Relaxed structures from a DFT study of As on In's site in In2O3 (Ia-3)

They can include metastable forms and reference structures, such as a clean host or a free molecule. Learned potentials proposed many of the starting structures, and made any amorphous part.

A periodic cell (AsIn63O96, charge +2), relaxed in HSE06:
160
Lattice="-10.1395 0 10.1395 -10.1395 0 -10.1395 0 -10.1395 -10.1395" pbc="T T T"
O -8.948 -9.03 -16.781
O -11.708 -8.954 -16.332
In -10.137 -7.609 -15.551
In -7.601 -9.798 -15.212
O -13.661 -8.931 -14.114
O -9.018 -8.575 -14.009
O -11.245 -6.638 -14.002
O -6.256 -9.017 -13.641
In -14.872 -10.134 -12.694
In -12.675 -7.605 -12.674
In -7.6 -7.616 -12.669
In -10.478 -5.075 -12.654
O -11.332 -9.04 -11.714
O -8.95 -6.208 -11.621
O -8.556 -8.963 -11.259
O -14.105 -8.572 -11.346
O -3.969 -8.577 -11.318
O -11.257 -3.508 -11.331
O -6.189 -6.642 -11.248
O -11.689 -6.279 -11.234
In -10.129 -7.657 -10.491
In -12.694 -9.8 -10.156
In -2.541 -9.802 -10.149
In -7.585 -5.445 -10.129
In -12.68 -4.726 -10.142
In -15.213 -7.6 -9.797
In -5.08 -7.625 -9.764
In -10.15 -2.541 -9.802
O -16.782 -8.947 -9.03
O -11.26 -8.555 -8.963
O -1.16 -8.574 -8.951
O -13.642 -6.255 -9.016
O -3.588 -6.259 -9.001
O -8.568 -3.961 -9.021
O -11.713 -1.192 -9.022
O -14.105 -3.484 -8.94
O -6.871 -8.824 -8.828
O -8.829 -6.87 -8.823
O -14.01 -9.018 -8.575
O -3.962 -9.021 -8.567
O -16.402 -6.179 -8.567
O -11.319 -3.969 -8.577
O -8.952 -1.159 -8.573
O -6.386 -6.381 -8.339
In -10.493 -10.129 -7.656
In -15.552 -10.136 -7.609
In -5.445 -10.13 -7.584
In -17.745 -7.605 -7.604
In -12.67 -7.599 -7.616
As -7.605 -7.605 -7.604
In -2.541 -7.61 -7.593
In -14.866 -5.06 -7.604
In -9.765 -5.08 -7.625
In -4.718 -5.08 -7.552
In -12.675 -2.535 -7.604
In -7.594 -2.541 -7.61
In -10.484 -0.01 -7.604
O -8.824 -8.828 -6.869
O -6.247 -3.95 -6.654
O -11.248 -6.188 -6.642
O -1.2 -6.192 -6.634
O -16.398 -3.911 -6.635
O -14.03 -1.101 -6.632
O -6.381 -8.339 -6.385
O -8.339 -6.386 -6.381
O -16.319 -8.567 -6.262
O -14.051 -6.636 -6.258
O -9.002 -3.588 -6.259
O -11.245 -1.586 -6.269
O -11.623 -8.95 -6.208
O -3.95 -6.654 -6.246
O -18.707 -6.262 -6.179
O -13.637 -3.878 -6.186
O -3.496 -3.878 -6.169
O -6.635 -1.2 -6.191
In -10.13 -7.584 -5.444
In -15.2 -2.529 -5.407
In -5.053 -2.516 -5.409
In -7.626 -9.765 -5.079
In -12.669 -5.407 -5.059
In -2.516 -5.409 -5.052
In -17.745 -4.725 -5.059
In -7.553 -4.717 -5.08
In -12.67 -0.344 -5.066
In -15.2 -7.605 -4.725
In -5.081 -7.553 -4.717
In -10.135 -2.555 -4.731
O -13.624 -8.94 -3.964
O -9.022 -8.567 -3.96
O -11.702 -3.878 -3.952
O -8.572 -1.207 -3.965
O -11.241 -6.632 -3.89
O -16.776 -6.258 -3.91
O -6.655 -6.246 -3.95
O -1.555 -3.875 -3.944
O -16.327 -3.497 -3.878
O -6.17 -3.495 -3.877
O -14.093 -1.562 -3.878
O -3.945 -1.555 -3.874
O -6.26 -9.001 -3.587
O -14.018 -6.187 -3.497
O -3.878 -6.17 -3.495
O -19.08 -3.965 -3.484
O -8.931 -3.975 -3.521
O -11.335 -1.125 -3.515
In -9.801 -0.017 -2.554
In -12.675 -7.605 -2.535
In -7.611 -7.593 -2.54
In -15.547 -5.06 -2.529
In -10.484 -5.067 -2.529
In -5.41 -5.053 -2.515
In -17.745 -2.535 -2.534
In -12.674 -2.534 -2.534
In -7.605 -2.535 -2.535
In -2.536 -2.536 -2.535
In -4.726 -0.003 -2.54
O -11.332 -9.023 -1.572
O -8.955 -6.193 -1.567
O -14.018 -3.953 -1.561
O -3.875 -3.945 -1.554
O -16.409 -1.105 -1.585
O -6.279 -1.095 -1.548
O -8.574 -8.951 -1.158
O -6.192 -6.634 -1.199
O -11.265 -3.515 -1.195
O -19.162 -1.573 -1.191
O -9.04 -1.575 -1.192
O -11.725 -6.269 -1.105
O -16.772 -3.891 -1.101
O -6.638 -3.863 -1.104
O -13.655 -1.195 -1.125
O -3.508 -1.192 -1.117
In -10.15 -7.604 -0.344
In -15.207 -2.53 -0.344
In -5.076 -2.515 -0.338
In -7.61 -5.412 0.004
In -12.695 -4.732 0.006
In -7.657 -0.353 0.011
In -17.744 -0.344 -0.009
In -10.157 -2.554 0.34
O -8.576 -3.87 1.123
O -11.715 -1.192 1.1
O -9.031 -6.642 1.193
O -14.115 -3.521 1.209
O -16.333 -1.568 1.186
O -6.209 -1.482 1.19
O -11.347 -3.965 1.568
O -8.964 -1.12 1.585
In -9.798 -5.073 2.54
In -12.675 -2.535 2.535
In -7.617 -2.529 2.541
O -14.003 -1.104 3.502
O -9.017 -3.502 3.885
O -11.235 -1.549 3.861
O -6.643 -1.109 3.952
In -12.655 -0.338 5.065
In -10.143 -2.54 5.414
O -8.578 -1.179 6.171
O -11.332 -1.117 6.632
In -9.803 -0.01 7.6

A periodic cell (AsIn63O96, charge +2), relaxed in DD-r2SCAN (23.2% exact exchange):
160
Lattice="-10.079 0 10.079 -10.079 0 -10.079 0 -10.079 -10.079" pbc="T T T"
O -8.892 -8.98 -16.681
O -11.638 -8.898 -16.232
In -10.077 -7.564 -15.458
In -7.555 -9.739 -15.121
O -13.579 -8.875 -14.033
O -8.968 -8.523 -13.923
O -11.175 -6.599 -13.916
O -6.221 -8.965 -13.559
In -14.784 -10.073 -12.618
In -12.599 -7.559 -12.598
In -7.556 -7.568 -12.593
In -10.415 -5.045 -12.579
O -11.266 -8.987 -11.642
O -8.895 -6.165 -11.551
O -14.024 -8.52 -11.28
O -3.95 -8.526 -11.254
O -11.188 -3.488 -11.265
O -8.503 -8.905 -11.188
O -6.15 -6.602 -11.184
O -11.62 -6.244 -11.163
In -10.068 -7.608 -10.426
In -12.617 -9.741 -10.094
In -2.527 -9.745 -10.088
In -7.537 -5.41 -10.067
In -12.606 -4.699 -10.082
In -15.122 -7.555 -9.738
In -5.052 -7.583 -9.708
In -10.089 -2.526 -9.744
O -16.682 -8.891 -8.979
O -13.56 -6.221 -8.964
O -3.567 -6.224 -8.952
O -8.518 -3.934 -8.969
O -11.644 -1.188 -8.972
O -11.189 -8.503 -8.904
O -1.149 -8.523 -8.896
O -14.024 -3.464 -8.884
O -6.832 -8.769 -8.775
O -8.777 -6.831 -8.768
O -13.925 -8.967 -8.522
O -3.935 -8.97 -8.516
O -16.307 -6.139 -8.515
O -11.255 -3.949 -8.525
O -8.897 -1.149 -8.522
O -6.35 -6.343 -8.287
In -15.459 -10.076 -7.563
In -10.427 -10.068 -7.607
In -17.639 -7.559 -7.559
In -12.594 -7.555 -7.567
As -7.56 -7.559 -7.559
In -2.525 -7.564 -7.55
In -9.71 -5.052 -7.582
In -14.778 -5.031 -7.558
In -12.599 -2.52 -7.559
In -7.551 -2.525 -7.563
In -10.421 -0.009 -7.559
In -5.41 -10.067 -7.535
In -4.693 -5.051 -7.51
O -8.77 -8.776 -6.83
O -1.195 -6.152 -6.595
O -11.185 -6.149 -6.601
O -16.302 -3.891 -6.595
O -6.214 -3.93 -6.615
O -13.943 -1.09 -6.592
O -6.343 -8.288 -6.349
O -8.288 -6.35 -6.342
O -11.553 -8.894 -6.165
O -16.219 -8.516 -6.227
O -13.971 -6.596 -6.221
O -3.931 -6.616 -6.213
O -8.954 -3.567 -6.224
O -11.175 -1.576 -6.234
O -6.596 -1.195 -6.151
O -18.595 -6.228 -6.138
O -13.555 -3.852 -6.146
O -3.476 -3.854 -6.131
In -10.068 -7.536 -5.409
In -15.109 -2.514 -5.373
In -5.025 -2.503 -5.377
In -7.583 -9.709 -5.051
In -7.511 -4.692 -5.05
In -12.593 -5.374 -5.029
In -2.503 -5.378 -5.023
In -17.638 -4.698 -5.03
In -12.592 -0.341 -5.036
In -15.11 -7.559 -4.697
In -5.052 -7.511 -4.692
In -10.074 -2.54 -4.703
O -13.543 -8.885 -3.944
O -8.97 -8.517 -3.933
O -11.17 -6.593 -3.863
O -16.675 -6.222 -3.89
O -6.617 -6.214 -3.929
O -11.632 -3.853 -3.93
O -1.547 -3.851 -3.924
O -16.226 -3.476 -3.851
O -6.132 -3.476 -3.853
O -14.011 -1.552 -3.852
O -8.52 -1.202 -3.943
O -3.925 -1.547 -3.85
O -6.225 -8.953 -3.566
O -13.932 -6.147 -3.475
O -3.854 -6.132 -3.475
O -8.876 -3.955 -3.499
O -18.964 -3.944 -3.463
O -11.269 -1.115 -3.492
In -12.599 -7.559 -2.519
In -7.564 -7.551 -2.524
In -15.453 -5.03 -2.513
In -10.421 -5.036 -2.512
In -5.378 -5.024 -2.502
In -17.639 -2.52 -2.519
In -12.598 -2.519 -2.518
In -7.56 -2.52 -2.519
In -2.522 -2.521 -2.52
In -9.742 -0.016 -2.536
In -4.699 -0.003 -2.526
O -11.267 -8.972 -1.563
O -8.898 -6.154 -1.558
O -13.932 -3.931 -1.551
O -16.314 -1.095 -1.575
O -3.851 -3.925 -1.546
O -6.244 -1.085 -1.539
O -6.152 -6.596 -1.194
O -11.195 -3.493 -1.188
O -19.052 -1.564 -1.187
O -8.988 -1.564 -1.185
O -8.523 -8.897 -1.148
O -11.655 -6.234 -1.095
O -16.672 -3.864 -1.09
O -6.599 -3.838 -1.095
O -13.572 -1.189 -1.114
O -3.488 -1.187 -1.108
In -10.088 -7.56 -0.341
In -15.116 -2.513 -0.34
In -5.046 -2.5 -0.335
In -7.564 -5.38 0.004
In -12.619 -4.704 0.006
In -17.64 -0.342 -0.008
In -7.608 -0.347 0.012
In -10.095 -2.537 0.339
O -8.524 -3.845 1.113
O -11.643 -1.186 1.093
O -8.98 -6.603 1.189
O -14.035 -3.5 1.205
O -16.234 -1.559 1.182
O -6.166 -1.473 1.185
O -11.281 -3.944 1.56
O -8.906 -1.11 1.577
In -9.74 -5.043 2.525
In -12.599 -2.52 2.52
In -7.569 -2.515 2.525
O -13.917 -1.096 3.481
O -11.164 -1.54 3.836
O -8.965 -3.481 3.859
O -6.602 -1.106 3.931
In -12.58 -0.336 5.034
In -10.083 -2.527 5.381
O -8.527 -1.176 6.131
O -11.267 -1.109 6.592
In -9.746 -0.01 7.554

A periodic cell (AsIn63O96, charge +2), relaxed in r2SCAN:
160
Lattice="-10.1569 0 10.1569 -10.1569 0 -10.1569 0 -10.1569 -10.1569" pbc="T T T"
O -8.962 -9.047 -16.811
O -11.73 -8.968 -16.359
In -10.155 -7.622 -15.578
In -7.614 -9.814 -15.238
O -13.683 -8.945 -14.139
O -9.035 -8.588 -14.032
O -11.263 -6.651 -14.025
O -6.268 -9.033 -13.663
In -14.897 -10.152 -12.715
In -12.697 -7.618 -12.696
In -7.614 -7.627 -12.69
In -10.496 -5.084 -12.676
O -11.352 -9.056 -11.734
O -8.964 -6.214 -11.643
O -14.131 -8.585 -11.366
O -11.277 -3.513 -11.351
O -8.569 -8.976 -11.277
O -3.978 -8.591 -11.341
O -6.197 -6.654 -11.272
O -11.711 -6.29 -11.252
In -10.147 -7.667 -10.508
In -12.715 -9.816 -10.172
In -2.546 -9.82 -10.166
In -12.704 -4.734 -10.159
In -7.594 -5.451 -10.145
In -15.239 -7.613 -9.813
In -5.09 -7.642 -9.784
In -10.168 -2.545 -9.82
O -16.812 -8.961 -9.046
O -11.278 -8.569 -8.975
O -1.158 -8.588 -8.965
O -13.664 -6.268 -9.032
O -3.592 -6.272 -9.021
O -8.583 -3.963 -9.038
O -14.131 -3.49 -8.954
O -11.735 -1.196 -9.039
O -6.879 -8.844 -8.848
O -8.849 -6.878 -8.843
O -14.034 -9.035 -8.587
O -3.963 -9.039 -8.581
O -16.432 -6.189 -8.58
O -11.342 -3.977 -8.59
O -8.967 -1.158 -8.587
O -6.393 -6.387 -8.356
In -10.509 -10.147 -7.666
In -15.579 -10.154 -7.622
In -5.451 -10.146 -7.593
In -17.775 -7.618 -7.617
In -12.692 -7.613 -7.626
As -7.618 -7.618 -7.617
In -2.545 -7.622 -7.608
In -14.892 -5.07 -7.617
In -9.785 -5.09 -7.641
In -4.727 -5.089 -7.568
In -12.697 -2.539 -7.617
In -7.61 -2.545 -7.622
In -10.502 -0.009 -7.618
O -8.844 -8.848 -6.878
O -11.273 -6.197 -6.653
O -6.26 -3.958 -6.666
O -1.203 -6.201 -6.647
O -16.427 -3.921 -6.647
O -14.052 -1.102 -6.644
O -6.387 -8.358 -6.391
O -8.357 -6.392 -6.386
O -16.346 -8.581 -6.274
O -3.959 -6.667 -6.259
O -14.078 -6.648 -6.269
O -9.022 -3.592 -6.271
O -11.263 -1.589 -6.28
O -11.644 -8.964 -6.213
O -18.738 -6.275 -6.188
O -13.659 -3.883 -6.195
O -3.501 -3.884 -6.179
O -6.648 -1.203 -6.2
In -10.146 -7.594 -5.45
In -15.226 -2.534 -5.415
In -5.063 -2.521 -5.419
In -7.642 -9.785 -5.089
In -12.691 -5.416 -5.068
In -2.522 -5.42 -5.062
In -17.775 -4.734 -5.069
In -7.569 -4.727 -5.088
In -12.69 -0.344 -5.075
In -15.227 -7.617 -4.733
In -5.09 -7.569 -4.726
In -10.152 -2.559 -4.739
O -13.648 -8.955 -3.972
O -9.04 -8.582 -3.962
O -6.668 -6.26 -3.958
O -11.723 -3.884 -3.959
O -1.56 -3.882 -3.952
O -8.585 -1.21 -3.972
O -11.259 -6.645 -3.893
O -16.806 -6.27 -3.92
O -16.353 -3.502 -3.882
O -6.18 -3.501 -3.883
O -14.117 -1.566 -3.883
O -3.954 -1.56 -3.881
O -6.272 -9.022 -3.591
O -14.041 -6.195 -3.501
O -3.885 -6.18 -3.5
O -19.112 -3.973 -3.489
O -8.946 -3.984 -3.524
O -11.355 -1.126 -3.519
In -9.816 -0.016 -2.557
In -12.697 -7.618 -2.539
In -7.623 -7.609 -2.544
In -15.573 -5.069 -2.533
In -10.502 -5.076 -2.532
In -5.42 -5.063 -2.521
In -17.775 -2.539 -2.539
In -12.696 -2.538 -2.537
In -7.618 -2.539 -2.539
In -2.541 -2.541 -2.54
In -4.735 -0.003 -2.545
O -11.353 -9.04 -1.576
O -8.969 -6.203 -1.571
O -14.041 -3.96 -1.565
O -3.882 -3.953 -1.559
O -16.438 -1.106 -1.588
O -6.291 -1.095 -1.553
O -8.588 -8.966 -1.157
O -6.201 -6.648 -1.202
O -11.283 -3.519 -1.196
O -19.198 -1.577 -1.195
O -9.056 -1.578 -1.194
O -11.746 -6.281 -1.105
O -16.802 -3.894 -1.101
O -6.651 -3.869 -1.105
O -13.676 -1.197 -1.125
O -3.514 -1.195 -1.118
In -10.166 -7.618 -0.344
In -15.233 -2.533 -0.344
In -5.085 -2.52 -0.338
In -7.623 -5.422 0.004
In -12.717 -4.74 0.006
In -7.667 -0.352 0.011
In -17.776 -0.345 -0.008
In -10.173 -2.557 0.342
O -8.588 -3.876 1.123
O -11.736 -1.195 1.102
O -9.048 -6.655 1.197
O -14.141 -3.525 1.213
O -16.36 -1.572 1.19
O -6.215 -1.487 1.194
O -11.367 -3.973 1.573
O -8.976 -1.12 1.589
In -9.814 -5.082 2.544
In -12.697 -2.539 2.54
In -7.627 -2.534 2.544
O -14.027 -1.106 3.507
O -9.033 -3.506 3.89
O -11.253 -1.554 3.867
O -6.654 -1.116 3.961
In -12.677 -0.339 5.074
In -10.161 -2.546 5.424
O -8.591 -1.185 6.181
O -11.353 -1.119 6.644
In -9.821 -0.01 7.613
